Relaxed surfaces of AlOsRu6Ti6 (R-3m)

Miller indices refer to the conventional cell with roughly a = 4.3 Å, c = 37.1 Å. A slab's termination, or an adsorbate's site, needn't be the most stable one. Unless it was free, the lattice is the bulk crystal's, which may come from another functional.

A (11-20) slab (5 Al, 5 Os, 30 Ru and 30 Ti atoms), relaxed in r2SCAN:
70
Lattice="7.4877 0 0 2.4959 12.3642 0 0 0 23.346" pbc="T T F"
Al 0 0 7.338
Ti 7.477 5.288 7.336
Ti 2.507 7.076 7.336
Ru 4.986 0.97 7.444
Ti 2.497 1.658 7.426
Ti 4.977 3.522 7.359
Ti 5.006 8.843 7.359
Ti 7.487 10.706 7.426
Ru 4.997 11.394 7.444
Ru 7.432 2.658 7.478
Ru 2.475 4.393 7.472
Os 4.992 6.182 7.465
Ru 7.508 7.971 7.472
Ru 2.552 9.707 7.478
Al 3.744 0 9.528
Ru 1.257 0.898 9.531
Ti 6.243 1.686 9.495
Ru 3.75 2.637 9.518
Ti 1.243 3.512 9.49
Ru 6.247 4.399 9.521
Ti 3.746 5.291 9.487
Os 1.248 6.182 9.509
Ti 6.238 7.073 9.487
Ru 3.736 7.965 9.521
Ti 8.74 8.852 9.49
Ru 6.234 9.727 9.518
Ti 3.74 10.678 9.495
Ru 8.726 11.466 9.531
Al 0 0 11.673
Ru 4.985 0.904 11.673
Ti 2.485 1.693 11.673
Ru 7.488 2.655 11.673
Ti 4.996 3.499 11.673
Ru 2.499 4.402 11.673
Ti 7.491 5.294 11.673
Os 4.992 6.182 11.673
Ti 2.492 7.07 11.673
Ru 7.484 7.962 11.673
Ti 4.988 8.865 11.673
Ru 2.495 9.709 11.673
Ti 7.498 10.671 11.673
Ru 4.999 11.46 11.673
Al 3.744 0 13.818
Ru 1.257 0.898 13.815
Ru 3.75 2.637 13.828
Ru 6.247 4.399 13.825
Os 1.248 6.182 13.837
Ru 3.736 7.965 13.825
Ru 6.234 9.727 13.828
Ru 8.726 11.466 13.815
Ti 6.243 1.686 13.851
Ti 1.243 3.512 13.856
Ti 3.746 5.291 13.859
Ti 6.238 7.073 13.859
Ti 8.74 8.852 13.856
Ti 3.74 10.678 13.851
Ru 4.986 0.97 15.902
Ti 2.497 1.658 15.92
Ru 7.432 2.658 15.868
Ru 2.475 4.393 15.874
Os 4.992 6.182 15.881
Ru 7.508 7.971 15.874
Ru 2.552 9.707 15.868
Ti 7.487 10.706 15.92
Ru 4.997 11.394 15.902
Al 0 0 16.008
Ti 4.977 3.522 15.987
Ti 7.477 5.288 16.01
Ti 2.507 7.076 16.01
Ti 5.006 8.843 15.987

A (0 1 -1 14) slab (5 Al, 5 Os, 30 Ru and 30 Ti atoms), relaxed in r2SCAN:
70
Lattice="4.323 0 0 0 21.4036 0 0 0 23.4923" pbc="T T F"
Ti 0 0.05 7.372
Ti 0 3.088 7.403
Al 0 12.238 7.44
Ti 0 15.228 7.432
Ti 0 18.357 7.391
Os 2.161 1.569 7.524
Ru 2.161 4.637 7.531
Ti 0 6.158 7.463
Ru 2.161 16.816 7.537
Ru 2.161 19.895 7.514
Ru 2.161 7.655 7.559
Ti 0 9.25 7.589
Ru 2.161 10.753 7.558
Ru 2.161 13.732 7.563
Ti 2.161 0.033 9.537
Ti 2.161 12.197 9.547
Ti 2.161 18.355 9.537
Ru 0 1.562 9.582
Ti 2.161 3.105 9.57
Ru 0 4.609 9.575
Ti 2.161 6.188 9.627
Ru 0 7.651 9.583
Al 2.161 9.2 9.628
Ru 0 13.788 9.629
Ti 2.161 15.281 9.559
Ru 0 16.823 9.571
Os 0 19.895 9.56
Ru 0 10.727 9.658
Ti 0 0.039 11.728
Ru 2.161 1.546 11.716
Ru 2.161 4.594 11.723
Al 0 6.135 11.746
Ti 0 9.143 11.712
Os 2.161 16.837 11.746
Ti 0 18.374 11.737
Ru 2.161 19.899 11.727
Ti 0 3.128 11.781
Ru 2.161 7.676 11.77
Ru 2.161 10.725 11.776
Ti 0 12.232 11.764
Ru 2.161 13.775 11.765
Ti 0 15.301 11.756
Ru 0 1.544 13.835
Ti 2.161 0.074 13.946
Al 2.161 3.071 13.864
Ru 0 4.62 13.909
Ti 2.161 6.083 13.866
Ru 0 7.662 13.917
Ti 2.161 9.166 13.922
Ru 0 10.709 13.91
Os 0 13.78 13.932
Ru 0 16.851 13.922
Ti 2.161 18.394 13.933
Ru 0 19.887 13.864
Ti 2.161 12.238 13.955
Ti 2.161 15.32 13.955
Ru 2.161 1.518 15.935
Ti 0 3.021 15.903
Ru 2.161 4.616 15.933
Ru 2.161 19.942 15.929
Ti 0 6.112 16.029
Ru 2.161 7.634 15.961
Os 2.161 10.702 15.968
Ru 2.161 13.78 15.978
Ru 2.161 16.859 15.955
Al 0 0.033 16.052
Ti 0 9.183 16.089
Ti 0 12.221 16.12
Ti 0 15.318 16.101
Ti 0 18.446 16.06

A (10-11) slab (6 Al, 6 Os, 36 Ru and 36 Ti atoms), relaxed in r2SCAN:
84
Lattice="4.323 0 0 0 24.854 0 0 0 25.8747" pbc="T T F"
Al 0 24.767 7.514
Ru 0 22.165 7.813
Ti 2.161 7.36 7.947
Ru 2.161 9.781 7.87
Ti 0 19.632 7.939
Ru 2.161 4.539 8.327
Ru 0 16.881 8.366
Ti 2.161 1.849 8.483
Ti 0 14.235 8.612
Ru 2.161 24.151 8.664
Ru 0 11.683 8.835
Ti 2.161 21.507 8.873
Ti 0 9.122 8.966
Os 0 6.535 9.173
Os 2.161 18.882 9.18
Ti 0 3.829 9.37
Ti 2.161 16.205 9.443
Ru 0 1.193 9.69
Ru 2.161 13.606 9.78
Ti 2.161 11.038 10.042
Ti 0 23.381 9.984
Ru 2.161 8.309 10.316
Ru 0 20.682 10.269
Ti 2.161 5.635 10.488
Ti 0 18.033 10.524
Ru 2.161 3.011 10.777
Ru 0 15.412 10.851
Al 2.161 0.357 11.049
Al 0 12.788 11.169
Ru 2.161 22.565 11.325
Ru 0 10.161 11.405
Ti 0 7.536 11.602
Ti 2.161 19.947 11.58
Ru 0 4.886 11.831
Ru 2.161 17.295 11.874
Ti 0 2.193 12.077
Ti 2.161 14.606 12.165
Ru 0 24.453 12.371
Ru 2.161 12.027 12.466
Ti 0 21.863 12.645
Ti 2.161 9.441 12.709
Os 2.161 6.777 12.937
Os 0 19.204 12.937
Ti 2.161 4.114 13.166
Ti 0 16.546 13.23
Ru 2.161 1.528 13.409
Ru 0 13.956 13.504
Ti 2.161 23.803 13.709
Ti 0 11.362 13.798
Ru 0 8.669 14.043
Ru 2.161 21.114 14.001
Ti 0 6.018 14.272
Ti 2.161 18.462 14.295
Ru 0 3.394 14.469
Ru 2.161 15.844 14.549
Al 0 0.767 14.706
Al 2.161 13.198 14.825
Ru 0 22.997 15.024
Ru 2.161 10.544 15.098
Ti 2.161 7.92 15.387
Ti 0 20.376 15.351
Ru 2.161 5.245 15.559
Ru 0 17.727 15.606
Ti 2.161 2.517 15.833
Ti 0 15.028 15.891
Ru 2.161 24.802 16.095
Ru 0 12.362 16.185
Ti 2.161 22.204 16.432
Ti 0 9.726 16.505
Os 0 7.02 16.702
Os 2.161 19.527 16.695
Ti 0 4.433 16.909
Ru 0 1.872 17.04
Ti 2.161 16.902 17.002
Ru 2.161 14.258 17.211
Ti 0 24.173 17.263
Ti 2.161 11.705 17.392
Ru 2.161 9.016 17.548
Ru 0 21.528 17.509
Ti 2.161 6.195 17.928
Ti 0 18.777 17.936
Ru 2.161 3.774 18.005
Ru 0 16.244 18.061
Al 0 13.642 18.361

A (0001) slab (1 Al, 1 Os, 6 Ru and 6 Ti atoms), relaxed in r2SCAN with the first 6 atoms held:
14
Lattice="4.323 0 0 -2.1615 3.7438 0 0 0 26.1517" pbc="T T F"
Ti 2.161 1.248 10.844
Ru 0 2.496 11.759
Ti 0 0 12.635
Os 2.161 1.248 13.532
Ti 0 2.496 14.429
Ru 0 0 15.305
Al 0 0 7.502
Ru 2.161 1.248 8.357
Ti 0 2.496 8.95
Ru 0 0 10.077
Ti 2.161 1.248 16.236
Ru 0 2.496 17.06
Ti 0 0 17.926
Ru 2.161 1.248 18.623

A (0 1 -1 11) slab (5 Al, 5 Os, 30 Ru and 30 Ti atoms), relaxed in r2SCAN with the first 26 atoms held:
70
Lattice="4.323 0 0 2.1615 18.4747 0 0 0 27.0435" pbc="T T F"
Al 2.161 6.35 11.277
Ru 4.323 4.812 11.434
Ti 2.161 3.371 11.699
Ru 4.323 1.784 11.802
Ti 2.161 0.302 12.022
Ru 2.161 17.237 12.177
Ti 4.323 15.723 12.361
Os 2.161 14.196 12.53
Ti 4.323 12.668 12.699
Ru 2.161 11.155 12.883
Ti 4.323 9.615 13.038
Ru 2.161 8.133 13.257
Ti 4.323 6.546 13.36
Ru 2.161 5.106 13.625
Al 4.323 3.568 13.783
Ru 2.161 2.03 13.94
Ti 4.323 0.589 14.205
Ru 4.323 17.477 14.308
Ti 2.161 15.995 14.527
Ru 4.323 14.455 14.682
Ti 2.161 12.942 14.867
Os 4.323 11.414 15.035
Ti 2.161 9.887 15.204
Ru 4.323 8.373 15.388
Ti 2.161 6.833 15.544
Ru 4.323 5.351 15.763
Ti 2.161 2.796 7.475
Os 4.323 1.332 7.672
Ti 4.323 18.254 7.681
Ti 4.323 15.189 8.041
Ru 2.161 16.738 7.988
Ti 4.323 12.092 8.418
Ru 2.161 13.686 8.351
Ru 2.161 10.619 8.712
Al 4.323 9.101 8.763
Ru 2.161 7.627 9.046
Ti 4.323 6.129 9.23
Ru 2.161 4.516 9.355
Ti 4.323 3.087 9.484
Ru 2.161 1.54 9.682
Ti 4.323 0.028 9.836
Os 4.323 16.972 10.024
Ti 2.161 15.446 10.168
Ru 4.323 13.925 10.371
Ti 2.161 12.389 10.52
Ti 2.161 9.314 10.842
Ru 4.323 10.91 10.756
Ru 4.323 7.866 11.133
Ti 2.161 3.779 15.908
Ru 4.323 2.33 16.122
Al 2.161 0.79 16.27
Ru 2.161 17.738 16.423
Ti 4.323 16.296 16.717
Ru 2.161 14.702 16.809
Ti 4.323 13.235 17.044
Ru 2.161 11.69 17.194
Ti 4.323 10.158 17.38
Os 2.161 8.639 17.531
Ti 4.323 7.137 17.717
Ru 2.161 5.609 17.8
Ti 4.323 4.082 18.049
Ru 2.161 2.575 18.131
Ti 4.323 0.991 18.297
Ru 4.323 17.97 18.51
Al 2.161 16.499 18.808
Ru 4.323 15 18.854
Ru 4.323 11.959 19.192
Ti 2.161 13.527 19.164
Ti 2.161 10.45 19.422
Ru 4.323 8.971 19.487

A (01-12) slab (3 Al, 3 Os, 18 Ru and 18 Ti atoms), relaxed in r2SCAN with the first 14 atoms held:
42
Lattice="4.323 0 0 0 12.6136 0 0 0 25.1996" pbc="T T F"
Ru 0 6.316 11.038
Ti 2.161 12.531 11.02
Ru 2.161 2.593 11.56
Ti 0 8.992 11.578
Ti 2.161 5.211 12.088
Ru 0 11.533 12.091
Ti 0 1.449 12.602
Ru 2.161 7.779 12.607
Os 0 4.084 13.134
Al 2.161 10.391 13.134
Ru 2.161 0.39 13.661
Ti 0 6.719 13.666
Ti 2.161 2.958 14.18
Ru 0 9.25 14.177
Ti 0 0.636 7.557
Ru 2.161 7.093 7.636
Ru 0 3.193 8.034
Ti 2.161 9.747 8.042
Ti 0 5.981 8.447
Ru 2.161 12.313 8.521
Ti 2.161 2.271 8.895
Ru 0 8.558 8.96
Os 2.161 4.825 9.463
Al 0 11.122 9.453
Ru 0 1.094 10.012
Ti 2.161 7.427 9.984
Ti 0 3.697 10.477
Ru 2.161 9.996 10.487
Ru 2.161 5.593 14.72
Ti 0 11.812 14.728
Ru 0 1.865 15.212
Ti 2.161 8.245 15.263
Ru 2.161 10.787 15.747
Ti 0 4.482 15.811
Ti 2.161 0.676 16.297
Ru 0 7.016 16.275
Os 2.161 3.293 16.716
Al 0 9.632 16.781
Ru 0 12.338 17.149
Ti 2.161 5.944 17.251
Ru 2.161 8.427 17.58
Ti 0 2.284 17.715

A (1 2 -3 14) slab (9 Al, 9 Os, 54 Ru and 54 Ti atoms), relaxed in r2SCAN:
126
Lattice="11.4376 0 0 0 14.0171 0 0 0 24.7671" pbc="T T F"
Ti 8.244 1.338 7.472
Ti 3.34 3.371 7.529
Al 4.932 7.315 7.488
Ti 0.076 9.247 7.521
Ti 6.595 11.297 7.49
Ti 1.682 13.343 7.454
Os 10.599 0.368 7.596
Ru 5.68 2.413 7.613
Ru 0.819 4.336 7.607
Ti 9.884 5.369 7.591
Ru 7.356 6.331 7.558
Ru 2.486 8.368 7.601
Ru 8.922 10.351 7.604
Ru 4.016 12.401 7.584
Ti 4.126 0.682 8.565
Ru 1.711 1.668 8.607
Ti 10.683 2.685 8.598
Ru 8.258 3.673 8.64
Ru 3.285 5.631 8.637
Al 0.842 6.687 8.639
Ti 7.346 8.572 8.58
Ru 4.975 9.684 8.641
Ti 2.495 10.637 8.575
Ru 0.08 11.625 8.6
Ti 9.024 12.672 8.557
Os 6.606 13.67 8.608
Ti 5.776 4.771 8.652
Ru 9.835 7.676 8.671
Ti 11.414 0.024 9.866
Ru 8.964 1.035 9.893
Ti 6.508 2.052 9.873
Ru 4.061 3.028 9.909
Ti 1.619 4.093 9.925
Ru 10.617 5.027 9.904
Al 8.16 6.023 9.933
Ru 5.718 7.034 9.941
Ti 3.265 7.953 9.857
Ru 0.799 9.011 9.901
Ti 9.762 10.012 9.866
Ru 7.33 11.022 9.895
Ti 4.88 12.035 9.855
Os 2.427 13.038 9.887
Ru 4.889 0.358 11.12
Ti 2.447 1.373 11.115
Ru 11.428 2.34 11.117
Ti 8.98 3.413 11.149
Ru 6.525 4.326 11.125
Al 4.071 5.351 11.138
Ti 10.617 7.3 11.118
Ru 8.16 8.378 11.144
Ti 5.709 9.343 11.118
Ru 3.257 10.353 11.126
Ti 0.805 11.356 11.11
Os 9.791 12.365 11.126
Ti 7.341 13.373 11.102
Ru 1.623 6.379 11.167
Ti 6.531 6.62 12.346
Ti 9.791 0.702 12.386
Ru 7.349 1.671 12.371
Ti 4.906 2.749 12.421
Ru 2.446 3.66 12.381
Al 0 4.684 12.384
Ru 8.992 5.709 12.386
Ru 4.089 7.697 12.396
Ti 1.647 8.666 12.381
Ru 10.626 9.685 12.38
Ti 8.172 10.684 12.392
Os 5.719 11.693 12.384
Ti 3.266 12.702 12.375
Ru 0.812 13.701 12.387
Ti 5.729 0.025 13.649
Ru 3.278 0.99 13.623
Ti 0.82 2.069 13.649
Ru 9.815 2.99 13.6
Al 7.366 4.017 13.629
Ru 4.912 5.042 13.642
Ti 2.458 5.955 13.618
Ru 6.549 9.011 13.647
Os 1.647 11.021 13.641
Ru 8.18 13.033 13.641
Ru 0.009 7.029 13.65
Ti 8.99 7.995 13.652
Ti 4.096 10.013 13.665
Ti 10.632 12.03 13.657
Ru 5.72 2.335 14.826
Al 3.278 3.345 14.834
Ti 9.819 5.276 14.842
Ru 10.639 0.357 14.866
Ti 8.173 1.415 14.91
Ru 0.821 4.342 14.863
Ru 7.377 6.341 14.858
Ti 4.93 7.317 14.895
Ru 2.474 8.334 14.875
Ti 0.024 9.345 14.901
Os 9.011 10.348 14.88
Ti 6.558 11.351 14.912
Ru 4.108 12.364 14.872
Ti 1.675 13.374 14.901
Ru 1.603 1.692 16.096
Al 10.595 2.682 16.128
Ru 8.153 3.737 16.131
Ti 5.662 4.598 16.115
Ru 3.18 5.695 16.127
Ru 6.462 13.702 16.126
Ti 4.092 0.797 16.187
Ti 0.754 6.684 16.169
Ru 9.727 7.7 16.16
Ti 7.312 8.687 16.202
Os 4.831 9.715 16.159
Ti 2.413 10.714 16.21
Ru 11.358 11.761 16.167
Ti 8.942 12.748 16.192
Ti 11.361 0.122 17.246
Ru 8.951 1.001 17.166
Ru 4.082 3.038 17.209
Ti 1.554 4 17.176
Ru 10.619 5.032 17.16
Ti 8.097 5.998 17.238
Ru 5.757 6.956 17.155
Os 0.839 9.001 17.171
Ru 7.422 10.985 17.183
Ru 2.516 13.035 17.163
Al 6.505 2.053 17.279
Ti 3.193 8.03 17.295
Ti 9.756 10.042 17.313
Ti 4.843 12.088 17.277

A (1 0 -1 28) slab (9 Al, 9 Os, 54 Ru and 54 Ti atoms), relaxed in r2SCAN:
126
Lattice="4.323 0 0 0 37.0654 0 0 0 24.8544" pbc="T T F"
Ti 0 29.85 7.412
Ti 0 35.252 7.41
Ti 0 3.52 7.515
Ti 0 24.539 7.517
Ru 0 32.701 7.531
Ru 0 0.987 7.584
Al 0 8.875 7.606
Ti 0 19.262 7.606
Os 0 27.299 7.582
Ru 0 6.269 7.688
Ru 0 11.49 7.73
Ru 0 16.838 7.696
Ru 0 22.009 7.674
Ti 0 14.076 7.751
Ti 2.161 28.135 8.54
Ti 2.161 33.478 8.5
Ti 2.161 1.751 8.568
Ti 2.161 7.167 8.632
Ru 2.161 25.427 8.618
Os 2.161 30.762 8.553
Ru 2.161 36.097 8.566
Ru 2.161 4.383 8.665
Ru 2.161 20.169 8.722
Ti 2.161 22.808 8.664
Ru 2.161 9.775 8.797
Al 2.161 12.393 8.773
Ru 2.161 15.007 8.775
Ti 2.161 17.577 8.837
Ti 0 0.034 9.83
Ti 0 31.756 9.79
Os 0 34.429 9.83
Ru 0 2.699 9.901
Ti 0 5.38 9.9
Ru 0 23.812 9.918
Ti 0 26.448 9.881
Ru 0 29.103 9.855
Ru 0 8 10.039
Ti 0 10.676 9.959
Ru 0 18.546 10.018
Ti 0 21.15 10.026
Ru 0 13.296 10.069
Al 0 15.922 10.085
Os 2.161 0.901 11.108
Ti 2.161 3.566 11.138
Ru 2.161 27.342 11.085
Ti 2.161 29.971 11.064
Ru 2.161 32.638 11.051
Ti 2.161 35.297 11.062
Ru 2.161 6.223 11.195
Ti 2.161 8.892 11.215
Ti 2.161 14.185 11.237
Ru 2.161 22.065 11.171
Ti 2.161 24.662 11.19
Ru 2.161 11.525 11.315
Ru 2.161 16.777 11.315
Al 2.161 19.427 11.257
Ru 0 30.878 12.301
Ti 0 33.513 12.322
Ru 0 36.167 12.338
Ti 0 1.749 12.402
Os 0 4.415 12.427
Ti 0 17.701 12.448
Al 0 22.948 12.427
Ru 0 25.591 12.361
Ti 0 28.194 12.407
Ti 0 7.081 12.453
Ru 0 9.729 12.516
Ti 0 12.383 12.533
Ru 0 20.304 12.493
Ru 0 15.017 12.554
Ru 2.161 29.119 13.539
Ru 2.161 34.371 13.54
Al 2.161 26.469 13.597
Ti 2.161 31.71 13.617
Ti 2.161 37.003 13.639
Ru 2.161 2.608 13.66
Ti 2.161 5.265 13.717
Os 2.161 7.93 13.746
Ti 2.161 21.234 13.664
Ru 2.161 23.83 13.683
Ti 2.161 10.599 13.792
Ru 2.161 13.257 13.804
Ti 2.161 15.924 13.79
Ru 2.161 18.553 13.77
Ru 0 0.83 14.815
Ti 0 24.745 14.828
Ru 0 27.35 14.836
Al 0 29.974 14.77
Ru 0 32.6 14.785
Ru 0 22.083 14.936
Ti 0 35.219 14.895
Ti 0 3.45 14.954
Ru 0 6.131 14.954
Ti 0 8.797 15.024
Os 0 11.466 15.024
Ru 0 16.793 14.999
Ti 0 19.448 14.973
Ti 0 14.14 15.065
Ti 2.161 28.318 16.017
Ru 2.161 25.726 16.132
Ru 2.161 30.889 16.08
Al 2.161 33.503 16.081
Ru 2.161 36.121 16.058
Ti 2.161 1.663 16.223
Ru 2.161 4.447 16.189
Ru 2.161 20.468 16.237
Ti 2.161 23.088 16.191
Ti 2.161 7.079 16.286
Ru 2.161 9.799 16.288
Os 2.161 15.133 16.301
Ti 2.161 17.761 16.314
Ti 2.161 12.417 16.355
Ti 0 31.819 17.104
Ru 0 34.405 17.124
Ru 0 2.562 17.166
Ru 0 23.887 17.18
Ti 0 26.634 17.249
Ru 0 29.057 17.158
Al 0 37.021 17.248
Ti 0 5.31 17.339
Ru 0 7.843 17.27
Ru 0 13.195 17.323
Os 0 18.597 17.272
Ti 0 21.356 17.337
Ti 0 10.644 17.444
Ti 0 16.045 17.443

A (10-10) slab (9 Al, 9 Os, 54 Ru and 54 Ti atoms), relaxed in r2SCAN:
126
Lattice="4.323 0 0 0 37.0925 0 0 0 24.6835" pbc="T T F"
Ti 0 5.344 7.395
Ti 0 31.859 7.41
Al 0 0.005 7.463
Ru 0 7.905 7.522
Ti 0 10.798 7.518
Ti 0 15.931 7.466
Ti 0 21.311 7.463
Ru 0 23.736 7.545
Ti 0 26.492 7.525
Ru 0 2.638 7.556
Ru 0 13.366 7.56
Os 0 18.505 7.585
Ru 0 29.063 7.562
Ru 0 34.413 7.551
Ru 2.161 4.487 8.546
Ti 2.161 7.123 8.48
Ti 2.161 33.619 8.545
Ti 2.161 1.704 8.558
Ru 2.161 9.809 8.589
Al 2.161 12.424 8.581
Ru 2.161 15.053 8.612
Ti 2.161 17.705 8.562
Ru 2.161 20.43 8.6
Ti 2.161 23.068 8.618
Ru 2.161 25.678 8.611
Ti 2.161 28.281 8.553
Os 2.161 30.991 8.564
Ru 2.161 36.223 8.598
Ti 0 3.479 9.798
Os 0 6.162 9.812
Ti 0 8.825 9.792
Ti 0 19.414 9.845
Ti 0 29.998 9.821
Ru 0 32.66 9.839
Ti 0 35.387 9.824
Ru 0 0.888 9.881
Ru 0 11.464 9.853
Ti 0 14.055 9.874
Ru 0 16.739 9.89
Ru 0 22.064 9.89
Al 0 24.707 9.916
Ru 0 27.352 9.878
Ti 2.161 5.277 11.032
Ru 2.161 7.947 11.047
Ru 2.161 2.646 11.064
Ti 2.161 10.663 11.085
Ru 2.161 13.262 11.113
Ti 2.161 15.872 11.105
Os 2.161 18.531 11.119
Ti 2.161 21.207 11.114
Ru 2.161 23.811 11.125
Ti 2.161 26.411 11.097
Ru 2.161 29.122 11.089
Ti 2.161 31.787 11.065
Ru 2.161 34.42 11.09
Al 2.161 37.074 11.072
Ti 0 1.691 12.306
Ru 0 4.412 12.315
Ti 0 7.062 12.304
Ru 0 9.701 12.305
Al 0 12.364 12.342
Os 0 30.91 12.342
Ti 0 33.583 12.319
Ru 0 36.183 12.33
Ru 0 15.028 12.378
Ti 0 17.666 12.38
Ru 0 20.317 12.369
Ti 0 23.037 12.377
Ru 0 25.638 12.354
Ti 0 28.237 12.364
Ru 2.161 0.917 13.559
Ti 2.161 3.521 13.57
Os 2.161 6.197 13.564
Ti 2.161 8.856 13.579
Ru 2.161 11.466 13.57
Ti 2.161 14.065 13.598
Ru 2.161 16.781 13.637
Ru 2.161 22.082 13.62
Al 2.161 24.747 13.611
Ru 2.161 27.401 13.594
Ti 2.161 30.033 13.619
Ru 2.161 32.699 13.595
Ti 2.161 35.41 13.587
Ti 2.161 19.452 13.652
Al 0 0.022 14.768
Ru 0 2.665 14.794
Ti 0 5.314 14.839
Ru 0 7.989 14.794
Ti 0 10.673 14.81
Ru 0 13.265 14.831
Ru 0 23.84 14.803
Ru 0 29.161 14.844
Ru 0 34.469 14.805
Ti 0 15.903 14.891
Os 0 18.567 14.872
Ti 0 21.249 14.886
Ti 0 26.434 14.859
Ti 0 31.823 14.862
Ti 2.161 1.66 16.065
Ru 2.161 4.298 16.084
Ti 2.161 7.023 16.121
Ru 2.161 9.676 16.071
Al 2.161 12.304 16.102
Ru 2.161 14.92 16.094
Ru 2.161 20.241 16.137
Ti 2.161 23.025 16.126
Ru 2.161 25.598 16.085
Ti 2.161 28.202 16.139
Os 2.161 30.83 16.119
Ti 2.161 33.54 16.131
Ru 2.161 36.143 16.072
Ti 2.161 17.605 16.204
Ru 0 0.992 17.138
Os 0 6.224 17.098
Ru 0 11.362 17.123
Ru 0 22.091 17.127
Ru 0 27.408 17.133
Ru 0 32.757 17.121
Ti 0 3.417 17.221
Ti 0 8.798 17.217
Ti 0 13.93 17.166
Ru 0 16.824 17.161
Al 0 24.724 17.221
Ti 0 35.329 17.159
Ti 0 19.384 17.288
Ti 0 29.962 17.273

A (11-23) slab (5 Al, 5 Os, 30 Ru and 30 Ti atoms), relaxed in r2SCAN with the first 26 atoms held:
70
Lattice="7.4877 0 0 -1.2479 12.5517 0 0 0 25.1889" pbc="T T F"
Ti 6.24 6.601 10.698
Ru 3.744 7.464 10.849
Ti 1.248 8.366 11.007
Ru 6.24 9.182 11.149
Ti 3.744 10.153 11.319
Ru 1.248 10.908 11.451
Al 6.24 11.807 11.608
Ru 4.992 0.154 11.766
Ti 2.496 0.91 11.898
Ru 0 1.881 12.067
Ti 4.992 2.697 12.21
Ru 2.496 3.599 12.368
Ti 0 4.462 12.519
Os 4.992 5.345 12.673
Ti 2.496 6.229 12.827
Ru 0 7.092 12.978
Ti 4.992 7.993 13.136
Ru 2.496 8.81 13.279
Ti 0 9.781 13.448
Ru 4.992 10.536 13.58
Al 2.496 11.435 13.738
Ru 0 12.334 13.895
Ti 6.24 0.538 14.027
Ru 3.744 1.509 14.197
Ti 1.248 2.325 14.339
Ru 6.24 3.227 14.497
Al 7.393 0.087 7.518
Ru 4.981 1.035 7.69
Ti 2.506 1.692 7.784
Ru -0.022 2.631 7.94
Ti 5.001 3.462 7.962
Ru 2.499 4.299 8.24
Ti -0.002 5.218 8.261
Os 5.002 6.079 8.535
Ti 2.515 6.987 8.558
Ru 0.035 7.803 8.839
Ti 5.023 8.71 8.861
Ru 2.598 9.498 9.14
Ti 0.034 10.477 9.219
Ru 5.046 11.242 9.314
Al 2.538 12.149 9.458
Ru 1.294 0.488 9.633
Ti 6.231 1.304 9.773
Ru 3.738 2.227 9.975
Ti 1.24 3.101 10.094
Ru 6.25 3.966 10.257
Ti 3.749 4.846 10.369
Os 1.251 5.721 10.55
Ti 3.742 4.093 14.682
Os 1.245 4.974 14.802
Ti 6.236 5.839 14.972
Ru 3.74 6.735 15.079
Ti 1.258 7.598 15.267
Ru 6.229 8.468 15.37
Ti 3.722 9.423 15.586
Ru 1.195 10.189 15.709
Al 6.209 11.109 15.873
Ru 3.698 12.032 15.981
Ti 2.491 0.192 16.123
Ru -0.078 1.201 16.213
Ti 4.986 1.978 16.478
Ru 2.476 2.873 16.513
Ti 0.001 3.712 16.794
Os 4.993 4.612 16.815
Ti 2.493 5.502 17.101
Ru -0.006 6.41 17.109
Ti 4.994 7.212 17.368
Ru 2.567 7.97 17.383
Ti -0.11 9.018 17.525
Ru 5.013 9.647 17.647

A (01-18) slab (4 Al, 4 Os, 24 Ru and 24 Ti atoms), relaxed in r2SCAN:
56
Lattice="4.323 0 0 0 15.8916 0 0 0 25.9154" pbc="T T F"
Ru 0 1.903 7.545
Ti 0 10.114 7.548
Ti 2.161 0.482 7.886
Ru 2.161 8.669 7.922
Ti 0 7.07 8.164
Ru 0 14.923 8.354
Al 2.161 13.464 8.574
Os 2.161 5.635 8.665
Ti 0 4.093 8.939
Ru 0 12.045 9.034
Ru 2.161 2.651 9.392
Ti 2.161 10.692 9.484
Ti 0 1.154 9.813
Ru 0 9.144 9.848
Ti 2.161 7.695 10.234
Ru 2.161 15.605 10.296
Ru 0 6.217 10.651
Ti 0 14.08 10.655
Ti 2.161 4.745 11.021
Ru 2.161 12.704 11.139
Os 0 3.258 11.467
Al 0 11.198 11.524
Ti 2.161 1.777 11.904
Ru 2.161 9.706 11.904
Ru 0 0.296 12.359
Ti 0 8.315 12.381
Ru 2.161 6.764 12.719
Ti 2.161 14.697 12.782
Ti 0 5.326 13.134
Ru 0 13.259 13.196
Ti 2.161 11.708 13.535
Ru 2.161 3.835 13.557
Ti 0 2.355 14.011
Ru 0 10.317 14.012
Os 2.161 0.874 14.449
Al 2.161 8.826 14.392
Ru 0 7.32 14.776
Ti 0 15.278 14.895
Ti 2.161 5.944 15.26
Ru 2.161 13.807 15.265
Ru 0 4.419 15.62
Ti 0 12.329 15.681
Ti 2.161 2.978 16.103
Ru 2.161 10.88 16.067
Ti 0 9.332 16.431
Ru 0 1.481 16.524
Ru 2.161 7.978 16.881
Ti 2.161 0.039 16.977
Al 0 6.559 17.341
Os 0 14.389 17.251
Ru 2.161 5.1 17.562
Ti 2.161 12.953 17.752
Ti 0 3.649 18.029
Ru 0 11.354 17.993
Ru 2.161 2.229 18.371
Ti 2.161 9.909 18.368
